Relaxed structures: InAs0.9375Sb0.0625/In0.4375Al0.5625As0.9375Sb0.0625 on InAs(001)

Each layer is strained to the substrate's lattice, and an alloy is one quasirandom cell.

Bulk In0.4375Al0.5625As0.9375Sb0.0625, strained in its (001) plane (9 Al, 15 As, 7 In and 1 Sb atoms), relaxed in r2SCAN+rVV10:
32
Lattice="8.6069 0 0 0 8.6069 0 0 0 11.2798" pbc="T T T"
Al 4.32 4.339 0.685
In 4.319 8.561 0.687
In 8.59 0.034 0.762
In 8.59 4.276 0.751
As 2.275 4.391 2.115
As 6.33 4.405 2.142
As 2.168 8.523 2.234
As 6.438 8.517 2.263
In 2.202 2.188 3.601
In 6.407 2.192 3.608
Al 2.188 6.421 3.57
Al 6.424 6.424 3.579
As 8.599 6.337 4.851
As 4.317 6.452 4.962
As 0.003 2.253 5.053
As 4.302 2.151 5.164
Al 4.319 4.333 6.343
Al 4.32 8.575 6.35
Al 8.59 4.349 6.354
In 8.585 8.545 6.37
As 2.168 4.397 7.611
As 6.436 4.302 7.699
As 2.277 8.52 7.723
As 6.323 0.008 7.809
Al 2.296 6.422 9.023
Al 6.321 6.425 9.031
In 2.186 2.189 9.115
Al 6.412 2.187 9.122
Sb 0.007 6.463 10.346
As 8.504 2.152 10.482
As 4.307 6.34 10.472
As 4.402 2.255 10.598

A superlattice of the two layers (12 Al, 46 As, 36 In and 2 Sb atoms), relaxed in r2SCAN:
96
Lattice="8.6069 0 0 0 8.6069 0 0 0 35.3583" pbc="T T T"
In 0.005 4.357 0.842
In 0.004 8.554 0.798
In 4.298 4.374 0.869
In 4.298 8.538 0.862
As 6.469 8.571 2.35
As 2.146 4.337 2.378
As 6.461 4.338 2.367
As 2.136 8.573 2.36
In 2.16 2.147 3.848
In 6.447 2.147 3.839
In 2.143 6.46 3.928
In 6.464 6.46 3.922
As 8.605 2.151 5.349
As 4.306 2.15 5.39
As 4.305 6.458 5.436
As 8.605 6.456 5.449
In -0.001 0.039 6.911
In 4.305 0.011 6.944
In -0.001 4.266 6.911
In 4.305 4.293 6.943
As 2.134 0.027 8.447
As 6.473 0.027 8.449
As 2.133 4.277 8.451
As 6.474 4.277 8.453
In 2.059 6.458 9.929
In 6.548 6.458 9.929
In 2.146 2.149 10.016
In 6.461 2.149 10.016
As 0 2.141 11.548
As 4.304 2.149 11.534
Sb 4.304 6.459 11.548
As 0 6.467 11.562
In 0 0.014 13.112
In 0 4.291 13.069
In 4.304 0.099 13.163
In 4.305 4.205 13.152
As 2.132 4.266 14.626
As 6.476 4.265 14.629
As 2.149 0.037 14.665
As 6.459 0.038 14.669
In 2.176 6.439 16.111
In 6.432 6.438 16.114
In 2.15 2.17 16.22
In 6.459 2.17 16.227
As 0.002 6.458 17.584
As 0.004 2.147 17.738
As 4.302 6.356 17.671
As 4.301 2.248 17.776
Al 4.301 4.346 19.119
In 0.005 4.36 19.158
In 0.005 8.547 19.17
In 4.301 8.564 19.152
As 6.339 4.412 20.541
As 2.271 4.418 20.558
As 2.156 8.496 20.688
As 6.454 8.503 20.673
In 2.18 2.19 22.01
In 6.43 2.192 22.004
Al 2.193 6.418 22.031
Al 6.42 6.419 21.999
As 8.591 6.334 23.282
As 4.327 6.45 23.398
As 4.307 2.149 23.548
As 0 2.252 23.481
Al 4.323 4.321 24.754
Al 8.587 4.347 24.777
In 8.582 8.544 24.795
Al 4.324 8.583 24.763
As 2.172 4.392 26.019
As 6.433 4.296 26.114
As 2.283 8.521 26.137
As 6.319 0.011 26.229
Al 2.301 6.418 27.429
Al 6.316 6.421 27.438
In 2.187 2.191 27.531
Al 6.41 2.19 27.538
Sb 0.006 6.46 28.743
As 8.5 2.154 28.891
As 4.307 6.331 28.881
As 4.403 2.264 29.015
In 8.584 0.031 30.439
Al 4.322 4.343 30.393
In 8.585 4.279 30.436
In 4.321 8.56 30.359
As 2.262 4.389 31.809
As 6.34 4.407 31.852
As 2.17 8.528 31.894
As 6.431 8.513 31.937
Al 2.171 6.438 33.233
In 2.197 2.176 33.286
In 6.411 2.178 33.3
Al 6.434 6.439 33.275
As 0.009 6.433 34.544
As 4.292 6.453 34.586
As 0.004 2.171 34.738
As 4.299 2.156 34.834
